Relaxed crystal structures

Al2W3O12 (Pbcn), relaxed in r2SCAN:
{"group": "Pbcn", "cell": {"a": 12.607, "b": 9.075, "c": 9.159}, "sites": [["Al", "8d", 0.1195, 0.2503, 0.0346], ["W", "4c", 0, 0.524, 0.25], ["W", "8d", 0.1448, 0.103, 0.3805], ["O", "8d", 0.0209, 0.1815, 0.4263], ["O", "8d", 0.0642, 0.3651, 0.8817], ["O", "8d", 0.0961, 0.4099, 0.165], ["O", "8d", 0.1394, 0.0902, 0.9076], ["O", "8d", 0.1703, 0.1369, 0.193], ["O", "8d", 0.2444, 0.1818, 0.4922]]}

Al7VW12O48 (P1), relaxed in r2SCAN:
{"group": "P1", "cell": {"a": 9.091, "b": 9.186, "c": 12.653, "alpha": 90.15, "beta": 89.73, "gamma": 90.04}, "sites": [["V", "1a", 0.25, 0.035, 0.1204], ["Al", "1a", 0.7483, 0.9655, 0.8804], ["Al", "1a", 0.2497, 0.5331, 0.3826], ["Al", "1a", 0.7505, 0.467, 0.6182], ["Al", "1a", 0.2502, 0.9655, 0.6207], ["Al", "1a", 0.7498, 0.0337, 0.3816], ["Al", "1a", 0.2486, 0.4662, 0.8794], ["Al", "1a", 0.7486, 0.5333, 0.1183], ["W", "1a", 0.5266, 0.2513, -0.0005], ["W", "1a", 0.477, 0.7468, -0.0056], ["W", "1a", 0.9759, 0.7497, 0.4974], ["W", "1a", 0.0249, 0.2505, 0.5021], ["W", "1a", 0.1046, 0.3863, 0.1457], ["W", "1a", 0.8964, 0.6217, 0.854], ["W", "1a", 0.4, 0.8768, 0.3595], ["W", "1a", 0.6036, 0.1186, 0.6458], ["W", "1a", 0.3944, 0.6179, 0.6449], ["W", "1a", 0.6025, 0.3795, 0.3563], ["W", "1a", 0.0996, 0.1203, 0.8536], ["W", "1a", 0.8884, 0.8823, 0.1448], ["O", "1a", 0.1756, 0.4293, 0.019], ["O", "1a", 0.8279, 0.5763, 0.9807], ["O", "1a", 0.3308, 0.9248, 0.4856], ["O", "1a", 0.6739, 0.0692, 0.5204], ["O", "1a", 0.3071, 0.5726, 0.5245], ["O", "1a", 0.6913, 0.428, 0.4757], ["O", "1a", 0.1873, 0.0744, 0.9733], ["O", "1a", 0.805, 0.9296, 0.0233], ["O", "1a", 0.3802, 0.8825, 0.0658], ["O", "1a", 0.6203, 0.111, 0.9306], ["O", "1a", 0.1279, 0.3831, 0.4325], ["O", "1a", 0.8702, 0.6177, 0.5655], ["O", "1a", 0.1437, 0.1238, 0.563], ["O", "1a", 0.8601, 0.8768, 0.4344], ["O", "1a", 0.3522, 0.6277, 0.9318], ["O", "1a", 0.6539, 0.3719, 0.058], ["O", "1a", 0.4149, 0.1779, 0.1017], ["O", "1a", 0.5937, 0.8262, 0.8973], ["O", "1a", 0.0901, 0.6663, 0.4004], ["O", "1a", 0.9123, 0.335, 0.5997], ["O", "1a", 0.0895, 0.8411, 0.5895], ["O", "1a", 0.9092, 0.1596, 0.411], ["O", "1a", 0.4117, 0.3456, 0.9098], ["O", "1a", 0.5846, 0.6487, 0.0859], ["O", "1a", 0.0825, 0.898, 0.1338], ["O", "1a", 0.9064, 0.0973, 0.8679], ["O", "1a", 0.4099, 0.404, 0.3702], ["O", "1a", 0.5872, 0.593, 0.6315], ["O", "1a", 0.4111, 0.0883, 0.6489], ["O", "1a", 0.5922, 0.9075, 0.3555], ["O", "1a", 0.0878, 0.5877, 0.8517], ["O", "1a", 0.9136, 0.4205, 0.1475], ["O", "1a", 0.127, 0.1973, 0.1716], ["O", "1a", 0.8696, 0.8111, 0.8331], ["O", "1a", 0.3687, 0.6887, 0.336], ["O", "1a", 0.6366, 0.3073, 0.6663], ["O", "1a", 0.3561, 0.8031, 0.6742], ["O", "1a", 0.6381, 0.1928, 0.3319], ["O", "1a", 0.14, 0.3057, 0.8282], ["O", "1a", 0.8447, 0.6985, 0.1733], ["O", "1a", 0.194, 0.4921, 0.2435], ["O", "1a", 0.8078, 0.5147, 0.756], ["O", "1a", 0.3109, 0.9862, 0.2643], ["O", "1a", 0.6907, 0.0099, 0.7427], ["O", "1a", 0.3245, 0.5027, 0.745], ["O", "1a", 0.6703, 0.4877, 0.2511], ["O", "1a", 0.1698, 0.0061, 0.7525], ["O", "1a", 0.8227, 0.999, 0.2458]]}

Al7W12TcO48 (P1), relaxed in r2SCAN:
{"group": "P1", "cell": {"a": 9.099, "b": 9.197, "c": 12.679, "alpha": 90.17, "beta": 89.76, "gamma": 90.07}, "sites": [["Tc", "1a", 0.2492, 0.0342, 0.1201], ["Al", "1a", 0.7476, 0.966, 0.8802], ["Al", "1a", 0.2499, 0.5332, 0.383], ["Al", "1a", 0.7505, 0.4678, 0.6175], ["Al", "1a", 0.2504, 0.9658, 0.6211], ["Al", "1a", 0.7495, 0.0335, 0.3819], ["Al", "1a", 0.2477, 0.4659, 0.8783], ["Al", "1a", 0.7476, 0.5322, 0.1174], ["W", "1a", 0.5282, 0.2518, -0.0019], ["W", "1a", 0.4766, 0.7452, -0.0079], ["W", "1a", 0.976, 0.75, 0.4969], ["W", "1a", 0.0253, 0.2509, 0.5019], ["W", "1a", 0.1052, 0.3889, 0.1455], ["W", "1a", 0.8961, 0.6222, 0.8538], ["W", "1a", 0.4011, 0.8761, 0.3619], ["W", "1a", 0.6044, 0.118, 0.6458], ["W", "1a", 0.3934, 0.6173, 0.6448], ["W", "1a", 0.6019, 0.3794, 0.3562], ["W", "1a", 0.0982, 0.1203, 0.8528], ["W", "1a", 0.883, 0.8827, 0.1448], ["O", "1a", 0.1755, 0.4315, 0.0192], ["O", "1a", 0.8291, 0.5765, 0.9805], ["O", "1a", 0.3327, 0.9246, 0.4877], ["O", "1a", 0.6735, 0.0678, 0.5205], ["O", "1a", 0.3049, 0.572, 0.5251], ["O", "1a", 0.6923, 0.4294, 0.4745], ["O", "1a", 0.1879, 0.0745, 0.9713], ["O", "1a", 0.798, 0.9314, 0.024], ["O", "1a", 0.3811, 0.8799, 0.0661], ["O", "1a", 0.6163, 0.1102, 0.9274], ["O", "1a", 0.1274, 0.3826, 0.4309], ["O", "1a", 0.8697, 0.6191, 0.5655], ["O", "1a", 0.1449, 0.125, 0.5627], ["O", "1a", 0.8607, 0.8767, 0.4334], ["O", "1a", 0.3502, 0.6294, 0.9289], ["O", "1a", 0.6595, 0.3692, 0.0559], ["O", "1a", 0.4178, 0.1797, 0.1014], ["O", "1a", 0.5926, 0.8252, 0.8955], ["O", "1a", 0.0899, 0.6658, 0.4004], ["O", "1a", 0.9136, 0.3368, 0.5991], ["O", "1a", 0.0894, 0.8422, 0.5884], ["O", "1a", 0.9087, 0.1592, 0.4121], ["O", "1a", 0.4119, 0.3486, 0.9109], ["O", "1a", 0.5819, 0.6429, 0.082], ["O", "1a", 0.0772, 0.8962, 0.1326], ["O", "1a", 0.9051, 0.0979, 0.8696], ["O", "1a", 0.4096, 0.4038, 0.3712], ["O", "1a", 0.5861, 0.5923, 0.6305], ["O", "1a", 0.412, 0.0876, 0.6503], ["O", "1a", 0.5934, 0.9066, 0.3554], ["O", "1a", 0.0871, 0.5876, 0.8505], ["O", "1a", 0.9151, 0.4249, 0.1489], ["O", "1a", 0.1247, 0.1987, 0.1713], ["O", "1a", 0.8698, 0.8118, 0.8346], ["O", "1a", 0.3698, 0.688, 0.3379], ["O", "1a", 0.6381, 0.3068, 0.665], ["O", "1a", 0.3545, 0.802, 0.6749], ["O", "1a", 0.6372, 0.1925, 0.3333], ["O", "1a", 0.1393, 0.3063, 0.8286], ["O", "1a", 0.8374, 0.6995, 0.1732], ["O", "1a", 0.1961, 0.4933, 0.2431], ["O", "1a", 0.8065, 0.5164, 0.7556], ["O", "1a", 0.3111, 0.9856, 0.2677], ["O", "1a", 0.6929, 0.0097, 0.742], ["O", "1a", 0.3244, 0.5012, 0.7444], ["O", "1a", 0.6677, 0.4851, 0.2493], ["O", "1a", 0.1681, 0.0068, 0.7515], ["O", "1a", 0.8216, 1.0015, 0.2457]]}

NiAl7W12O48 (P1), relaxed in r2SCAN:
{"group": "P1", "cell": {"a": 9.06, "b": 9.171, "c": 12.62, "alpha": 90.23, "beta": 89.7, "gamma": 90.02}, "sites": [["Ni", "1a", 0.25, 0.035, 0.1198], ["Al", "1a", 0.7482, 0.9661, 0.882], ["Al", "1a", 0.2494, 0.532, 0.3826], ["Al", "1a", 0.7514, 0.4668, 0.6185], ["Al", "1a", 0.251, 0.9657, 0.6208], ["Al", "1a", 0.7496, 0.0325, 0.3808], ["Al", "1a", 0.249, 0.4663, 0.8797], ["Al", "1a", 0.7495, 0.5333, 0.1195], ["W", "1a", 0.5253, 0.2509, 0.0028], ["W", "1a", 0.4761, 0.749, -0.0045], ["W", "1a", 0.9756, 0.7484, 0.4961], ["W", "1a", 0.0254, 0.2501, 0.504], ["W", "1a", 0.1046, 0.3811, 0.1456], ["W", "1a", 0.8959, 0.6212, 0.8546], ["W", "1a", 0.3979, 0.8778, 0.3569], ["W", "1a", 0.604, 0.1186, 0.6462], ["W", "1a", 0.3949, 0.6181, 0.6445], ["W", "1a", 0.6041, 0.3799, 0.3568], ["W", "1a", 0.1021, 0.1191, 0.8552], ["W", "1a", 0.892, 0.8813, 0.1444], ["O", "1a", 0.171, 0.4264, 0.0179], ["O", "1a", 0.8309, 0.5746, 0.9824], ["O", "1a", 0.3344, 0.9263, 0.4849], ["O", "1a", 0.6697, 0.0677, 0.5193], ["O", "1a", 0.3027, 0.5734, 0.5254], ["O", "1a", 0.6975, 0.427, 0.475], ["O", "1a", 0.1972, 0.0743, 0.9724], ["O", "1a", 0.8018, 0.9278, 0.0249], ["O", "1a", 0.3843, 0.8866, 0.0689], ["O", "1a", 0.6177, 0.1098, 0.9326], ["O", "1a", 0.1249, 0.3837, 0.4324], ["O", "1a", 0.875, 0.6154, 0.5675], ["O", "1a", 0.1486, 0.1264, 0.5641], ["O", "1a", 0.8538, 0.8719, 0.4346], ["O", "1a", 0.3471, 0.6309, 0.935], ["O", "1a", 0.6557, 0.3699, 0.0605], ["O", "1a", 0.4129, 0.1809, 0.1062], ["O", "1a", 0.5919, 0.8257, 0.8961], ["O", "1a", 0.0886, 0.6659, 0.3971], ["O", "1a", 0.913, 0.3327, 0.6033], ["O", "1a", 0.0901, 0.8439, 0.5858], ["O", "1a", 0.91, 0.1551, 0.4147], ["O", "1a", 0.4125, 0.3486, 0.9132], ["O", "1a", 0.5854, 0.6483, 0.0849], ["O", "1a", 0.086, 0.8943, 0.128], ["O", "1a", 0.9086, 0.0976, 0.8738], ["O", "1a", 0.4112, 0.4032, 0.3746], ["O", "1a", 0.5881, 0.5945, 0.6275], ["O", "1a", 0.4115, 0.0871, 0.6529], ["O", "1a", 0.5902, 0.9104, 0.3487], ["O", "1a", 0.0874, 0.5858, 0.8488], ["O", "1a", 0.9139, 0.4191, 0.1516], ["O", "1a", 0.1229, 0.1902, 0.1688], ["O", "1a", 0.87, 0.8113, 0.8347], ["O", "1a", 0.368, 0.6884, 0.3356], ["O", "1a", 0.6344, 0.3084, 0.665], ["O", "1a", 0.3559, 0.8033, 0.6745], ["O", "1a", 0.6418, 0.1938, 0.3299], ["O", "1a", 0.1435, 0.3038, 0.8268], ["O", "1a", 0.8468, 0.698, 0.1746], ["O", "1a", 0.199, 0.4845, 0.243], ["O", "1a", 0.8033, 0.5151, 0.7575], ["O", "1a", 0.3021, 0.9854, 0.2635], ["O", "1a", 0.6954, 0.0129, 0.7433], ["O", "1a", 0.3293, 0.503, 0.7464], ["O", "1a", 0.6681, 0.491, 0.252], ["O", "1a", 0.1666, 0.0032, 0.7525], ["O", "1a", 0.8308, 0.9993, 0.2469]]}

NiAl7W12O48 (P1), relaxed in PBE0:
{"group": "P1", "cell": {"a": 9.1, "b": 9.186, "c": 12.724, "alpha": 90.12, "beta": 89.91, "gamma": 90.05}, "sites": [["Ni", "1a", 0.2494, 0.0346, 0.1196], ["Al", "1a", 0.7497, 0.9667, 0.8816], ["Al", "1a", 0.2499, 0.5322, 0.3824], ["Al", "1a", 0.7508, 0.4674, 0.618], ["Al", "1a", 0.2504, 0.9667, 0.6189], ["Al", "1a", 0.7502, 0.0324, 0.3822], ["Al", "1a", 0.25, 0.4673, 0.8812], ["Al", "1a", 0.7491, 0.5329, 0.1179], ["W", "1a", 0.527, 0.251, -0.0005], ["W", "1a", 0.475, 0.7483, -0.0015], ["W", "1a", 0.9741, 0.7496, 0.4989], ["W", "1a", 0.0268, 0.25, 0.5006], ["W", "1a", 0.1068, 0.3862, 0.1447], ["W", "1a", 0.8938, 0.6173, 0.855], ["W", "1a", 0.3953, 0.8822, 0.3577], ["W", "1a", 0.607, 0.1151, 0.6451], ["W", "1a", 0.3929, 0.6154, 0.6446], ["W", "1a", 0.6064, 0.383, 0.3561], ["W", "1a", 0.1047, 0.1166, 0.8543], ["W", "1a", 0.8905, 0.8849, 0.1448], ["O", "1a", 0.1834, 0.4322, 0.022], ["O", "1a", 0.8186, 0.5692, 0.9775], ["O", "1a", 0.3221, 0.9311, 0.4807], ["O", "1a", 0.6818, 0.0639, 0.5229], ["O", "1a", 0.3117, 0.5667, 0.5241], ["O", "1a", 0.6885, 0.4336, 0.4761], ["O", "1a", 0.1868, 0.0667, 0.9737], ["O", "1a", 0.8126, 0.9354, 0.0235], ["O", "1a", 0.3721, 0.8763, 0.0702], ["O", "1a", 0.6304, 0.1195, 0.9308], ["O", "1a", 0.1353, 0.376, 0.431], ["O", "1a", 0.8643, 0.6241, 0.568], ["O", "1a", 0.1409, 0.1254, 0.5665], ["O", "1a", 0.8617, 0.8741, 0.4315], ["O", "1a", 0.3569, 0.6281, 0.9315], ["O", "1a", 0.6462, 0.3722, 0.0641], ["O", "1a", 0.4152, 0.168, 0.0959], ["O", "1a", 0.5901, 0.836, 0.9061], ["O", "1a", 0.0868, 0.6585, 0.4067], ["O", "1a", 0.915, 0.3414, 0.5934], ["O", "1a", 0.0875, 0.8427, 0.5892], ["O", "1a", 0.9121, 0.1573, 0.4109], ["O", "1a", 0.4142, 0.3456, 0.9097], ["O", "1a", 0.5844, 0.6509, 0.0885], ["O", "1a", 0.0835, 0.9035, 0.1388], ["O", "1a", 0.9126, 0.091, 0.8631], ["O", "1a", 0.4149, 0.4108, 0.3644], ["O", "1a", 0.5845, 0.5875, 0.6367], ["O", "1a", 0.4152, 0.0868, 0.6431], ["O", "1a", 0.5871, 0.9109, 0.3587], ["O", "1a", 0.0848, 0.5859, 0.8583], ["O", "1a", 0.9165, 0.4194, 0.1414], ["O", "1a", 0.1315, 0.1977, 0.1674], ["O", "1a", 0.8627, 0.8054, 0.8357], ["O", "1a", 0.3604, 0.695, 0.3367], ["O", "1a", 0.6423, 0.3028, 0.6637], ["O", "1a", 0.357, 0.802, 0.6671], ["O", "1a", 0.6409, 0.1957, 0.3365], ["O", "1a", 0.1428, 0.3031, 0.834], ["O", "1a", 0.8496, 0.6995, 0.1666], ["O", "1a", 0.1898, 0.4912, 0.2448], ["O", "1a", 0.8121, 0.5111, 0.7549], ["O", "1a", 0.3115, 0.9915, 0.261], ["O", "1a", 0.6877, 0.0085, 0.7448], ["O", "1a", 0.3174, 0.5068, 0.7455], ["O", "1a", 0.6808, 0.4883, 0.253], ["O", "1a", 0.1793, 0.0079, 0.7529], ["O", "1a", 0.8175, 0.9953, 0.2458]]}

Al7CrW12O48 (P1), relaxed in r2SCAN:
{"group": "P1", "cell": {"a": 9.086, "b": 9.177, "c": 12.632, "alpha": 90.12, "beta": 89.81, "gamma": 90.06}, "sites": [["Cr", "1a", 0.2503, 0.0353, 0.1198], ["Al", "1a", 0.7491, 0.9653, 0.8805], ["Al", "1a", 0.2496, 0.5339, 0.3814], ["Al", "1a", 0.7507, 0.4665, 0.6184], ["Al", "1a", 0.2503, 0.9654, 0.6202], ["Al", "1a", 0.7501, 0.0342, 0.381], ["Al", "1a", 0.2494, 0.4656, 0.8793], ["Al", "1a", 0.7493, 0.5341, 0.1186], ["W", "1a", 0.5253, 0.2505, 0], ["W", "1a", 0.4772, 0.7478, -0.004], ["W", "1a", 0.976, 0.7498, 0.4977], ["W", "1a", 0.0248, 0.2506, 0.5015], ["W", "1a", 0.1038, 0.3838, 0.145], ["W", "1a", 0.8972, 0.6214, 0.8542], ["W", "1a", 0.3993, 0.8786, 0.3576], ["W", "1a", 0.6035, 0.1189, 0.6455], ["W", "1a", 0.3955, 0.6185, 0.6445], ["W", "1a", 0.6027, 0.3798, 0.3558], ["W", "1a", 0.1007, 0.1201, 0.8541], ["W", "1a", 0.8924, 0.8818, 0.1447], ["O", "1a", 0.1768, 0.4273, 0.0189], ["O", "1a", 0.8263, 0.576, 0.9803], ["O", "1a", 0.3284, 0.925, 0.4836], ["O", "1a", 0.6755, 0.0705, 0.5201], ["O", "1a", 0.3103, 0.5739, 0.523], ["O", "1a", 0.6891, 0.4271, 0.4765], ["O", "1a", 0.1869, 0.0745, 0.9747], ["O", "1a", 0.8098, 0.9285, 0.0227], ["O", "1a", 0.3772, 0.8826, 0.0653], ["O", "1a", 0.624, 0.112, 0.9329], ["O", "1a", 0.1295, 0.3835, 0.4334], ["O", "1a", 0.8695, 0.6175, 0.5649], ["O", "1a", 0.142, 0.1224, 0.5629], ["O", "1a", 0.861, 0.8782, 0.4348], ["O", "1a", 0.3568, 0.6239, 0.9331], ["O", "1a", 0.6483, 0.3752, 0.0592], ["O", "1a", 0.4129, 0.1757, 0.1016], ["O", "1a", 0.5933, 0.8281, 0.8988], ["O", "1a", 0.0899, 0.6665, 0.4006], ["O", "1a", 0.9119, 0.3346, 0.5991], ["O", "1a", 0.0899, 0.8395, 0.5909], ["O", "1a", 0.9094, 0.1613, 0.4091], ["O", "1a", 0.4107, 0.341, 0.9078], ["O", "1a", 0.5869, 0.6539, 0.0891], ["O", "1a", 0.0866, 0.8993, 0.135], ["O", "1a", 0.9075, 0.0965, 0.8664], ["O", "1a", 0.41, 0.4054, 0.3676], ["O", "1a", 0.5885, 0.5932, 0.6331], ["O", "1a", 0.4108, 0.0894, 0.6467], ["O", "1a", 0.5919, 0.9077, 0.3558], ["O", "1a", 0.0891, 0.5891, 0.8537], ["O", "1a", 0.9123, 0.4168, 0.1453], ["O", "1a", 0.1275, 0.1951, 0.1711], ["O", "1a", 0.8687, 0.8104, 0.832], ["O", "1a", 0.3667, 0.6907, 0.3333], ["O", "1a", 0.6366, 0.3074, 0.6673], ["O", "1a", 0.3582, 0.8043, 0.6734], ["O", "1a", 0.6379, 0.1929, 0.3307], ["O", "1a", 0.1392, 0.306, 0.8277], ["O", "1a", 0.8509, 0.6972, 0.1729], ["O", "1a", 0.1907, 0.4917, 0.2432], ["O", "1a", 0.8107, 0.513, 0.7559], ["O", "1a", 0.3128, 0.9903, 0.2621], ["O", "1a", 0.6888, 0.0097, 0.7432], ["O", "1a", 0.3234, 0.5037, 0.7444], ["O", "1a", 0.6735, 0.4895, 0.2523], ["O", "1a", 0.1725, 0.0065, 0.7532], ["O", "1a", 0.8228, 0.9975, 0.2453]]}

CuAl7W12O48 (P1), relaxed in r2SCAN:
{"group": "P1", "cell": {"a": 9.022, "b": 9.16, "c": 12.593, "alpha": 90.27, "beta": 89.65, "gamma": 90.08}, "sites": [["Cu", "1a", 0.2515, 0.0332, 0.119], ["Al", "1a", 0.7485, 0.9672, 0.8835], ["Al", "1a", 0.2494, 0.5316, 0.3823], ["Al", "1a", 0.7525, 0.4679, 0.6184], ["Al", "1a", 0.2523, 0.9668, 0.6205], ["Al", "1a", 0.7496, 0.0319, 0.3804], ["Al", "1a", 0.2497, 0.468, 0.88], ["Al", "1a", 0.751, 0.5327, 0.1201], ["W", "1a", 0.5249, 0.2503, 0.0061], ["W", "1a", 0.4759, 0.75, -0.0041], ["W", "1a", 0.975, 0.7482, 0.4943], ["W", "1a", 0.027, 0.2504, 0.5059], ["W", "1a", 0.1052, 0.3793, 0.1454], ["W", "1a", 0.8955, 0.6206, 0.8548], ["W", "1a", 0.3959, 0.8802, 0.3552], ["W", "1a", 0.6058, 0.1189, 0.6468], ["W", "1a", 0.3945, 0.618, 0.644], ["W", "1a", 0.6066, 0.3816, 0.3575], ["W", "1a", 0.1062, 0.1171, 0.857], ["W", "1a", 0.8944, 0.8823, 0.1439], ["O", "1a", 0.1675, 0.4285, 0.017], ["O", "1a", 0.8359, 0.5712, 0.9836], ["O", "1a", 0.3403, 0.928, 0.4855], ["O", "1a", 0.6659, 0.0659, 0.5185], ["O", "1a", 0.2968, 0.5736, 0.5266], ["O", "1a", 0.7056, 0.4285, 0.4738], ["O", "1a", 0.212, 0.0697, 0.9697], ["O", "1a", 0.7963, 0.9291, 0.0275], ["O", "1a", 0.3941, 0.8865, 0.0767], ["O", "1a", 0.6144, 0.1102, 0.9326], ["O", "1a", 0.1213, 0.3847, 0.4308], ["O", "1a", 0.8806, 0.6151, 0.5706], ["O", "1a", 0.1567, 0.1321, 0.565], ["O", "1a", 0.846, 0.8659, 0.4337], ["O", "1a", 0.3415, 0.6368, 0.9354], ["O", "1a", 0.6602, 0.3642, 0.0638], ["O", "1a", 0.4112, 0.1824, 0.1113], ["O", "1a", 0.5901, 0.8276, 0.8951], ["O", "1a", 0.0869, 0.6661, 0.3939], ["O", "1a", 0.9145, 0.3318, 0.6065], ["O", "1a", 0.0899, 0.8503, 0.5803], ["O", "1a", 0.9119, 0.1489, 0.4196], ["O", "1a", 0.4147, 0.3542, 0.9185], ["O", "1a", 0.5863, 0.6422, 0.0803], ["O", "1a", 0.089, 0.8906, 0.1201], ["O", "1a", 0.9127, 0.0975, 0.8816], ["O", "1a", 0.4135, 0.4034, 0.3797], ["O", "1a", 0.5881, 0.5967, 0.6228], ["O", "1a", 0.4137, 0.0844, 0.6585], ["O", "1a", 0.588, 0.9153, 0.3414], ["O", "1a", 0.0869, 0.5833, 0.8437], ["O", "1a", 0.9152, 0.4213, 0.1569], ["O", "1a", 0.1168, 0.1868, 0.1629], ["O", "1a", 0.8709, 0.8117, 0.8378], ["O", "1a", 0.3677, 0.6895, 0.3363], ["O", "1a", 0.6326, 0.31, 0.6625], ["O", "1a", 0.353, 0.8024, 0.6752], ["O", "1a", 0.647, 0.1963, 0.329], ["O", "1a", 0.1485, 0.3015, 0.8276], ["O", "1a", 0.8465, 0.7, 0.1746], ["O", "1a", 0.2055, 0.4793, 0.2424], ["O", "1a", 0.7972, 0.5168, 0.7588], ["O", "1a", 0.2916, 0.9882, 0.2661], ["O", "1a", 0.7035, 0.0175, 0.7439], ["O", "1a", 0.3347, 0.5019, 0.7475], ["O", "1a", 0.6652, 0.4949, 0.2521], ["O", "1a", 0.1617, 0.0022, 0.7511], ["O", "1a", 0.8389, 1.0004, 0.2482]]}

Al7W12MoO48 (P1), relaxed in r2SCAN:
{"group": "P1", "cell": {"a": 9.109, "b": 9.207, "c": 12.701, "alpha": 90.19, "beta": 89.62, "gamma": 90.08}, "sites": [["Mo", "1a", 0.2494, 0.0335, 0.1219], ["Al", "1a", 0.7476, 0.9658, 0.8795], ["Al", "1a", 0.25, 0.5326, 0.3838], ["Al", "1a", 0.7502, 0.4683, 0.6173], ["Al", "1a", 0.2503, 0.9656, 0.6217], ["Al", "1a", 0.7503, 0.0338, 0.3829], ["Al", "1a", 0.2479, 0.467, 0.8787], ["Al", "1a", 0.7464, 0.5315, 0.1168], ["W", "1a", 0.5298, 0.2523, -0.0026], ["W", "1a", 0.4777, 0.7426, -0.0093], ["W", "1a", 0.9762, 0.7504, 0.4971], ["W", "1a", 0.0255, 0.2509, 0.502], ["W", "1a", 0.1057, 0.3941, 0.1459], ["W", "1a", 0.8956, 0.623, 0.8534], ["W", "1a", 0.4033, 0.8746, 0.3639], ["W", "1a", 0.6044, 0.1177, 0.6461], ["W", "1a", 0.3923, 0.6164, 0.6453], ["W", "1a", 0.6017, 0.3788, 0.3567], ["W", "1a", 0.0969, 0.1209, 0.8525], ["W", "1a", 0.8799, 0.8838, 0.1448], ["O", "1a", 0.1769, 0.4345, 0.0191], ["O", "1a", 0.8292, 0.5781, 0.9803], ["O", "1a", 0.335, 0.9229, 0.4896], ["O", "1a", 0.6737, 0.0672, 0.5211], ["O", "1a", 0.3035, 0.5714, 0.526], ["O", "1a", 0.6929, 0.4298, 0.4742], ["O", "1a", 0.1849, 0.0722, 0.9708], ["O", "1a", 0.7996, 0.9348, 0.0235], ["O", "1a", 0.3852, 0.8762, 0.0662], ["O", "1a", 0.6153, 0.11, 0.9258], ["O", "1a", 0.1271, 0.3824, 0.4308], ["O", "1a", 0.8693, 0.6198, 0.5655], ["O", "1a", 0.1455, 0.1251, 0.5622], ["O", "1a", 0.8619, 0.8771, 0.4332], ["O", "1a", 0.3487, 0.6318, 0.9255], ["O", "1a", 0.6646, 0.3653, 0.0547], ["O", "1a", 0.4197, 0.1806, 0.1012], ["O", "1a", 0.5962, 0.824, 0.8958], ["O", "1a", 0.0907, 0.6661, 0.4011], ["O", "1a", 0.9139, 0.3374, 0.599], ["O", "1a", 0.0892, 0.8429, 0.5884], ["O", "1a", 0.9089, 0.1592, 0.4126], ["O", "1a", 0.4135, 0.3506, 0.9118], ["O", "1a", 0.5789, 0.6354, 0.0798], ["O", "1a", 0.0746, 0.8927, 0.1348], ["O", "1a", 0.904, 0.0994, 0.868], ["O", "1a", 0.4097, 0.4032, 0.3727], ["O", "1a", 0.5848, 0.5916, 0.6301], ["O", "1a", 0.4122, 0.0868, 0.651], ["O", "1a", 0.5948, 0.9057, 0.3571], ["O", "1a", 0.0858, 0.586, 0.8493], ["O", "1a", 0.9159, 0.4315, 0.15], ["O", "1a", 0.1231, 0.2053, 0.1717], ["O", "1a", 0.8721, 0.813, 0.8347], ["O", "1a", 0.3719, 0.6871, 0.3402], ["O", "1a", 0.6385, 0.3064, 0.6648], ["O", "1a", 0.3526, 0.8007, 0.676], ["O", "1a", 0.6366, 0.1918, 0.335], ["O", "1a", 0.1405, 0.3058, 0.8297], ["O", "1a", 0.829, 0.7025, 0.1732], ["O", "1a", 0.1981, 0.4965, 0.2439], ["O", "1a", 0.805, 0.5181, 0.7554], ["O", "1a", 0.3123, 0.9844, 0.2704], ["O", "1a", 0.693, 0.0091, 0.7415], ["O", "1a", 0.324, 0.4991, 0.7441], ["O", "1a", 0.666, 0.4824, 0.2485], ["O", "1a", 0.1666, 0.0078, 0.7509], ["O", "1a", 0.8195, 1.0024, 0.246]]}
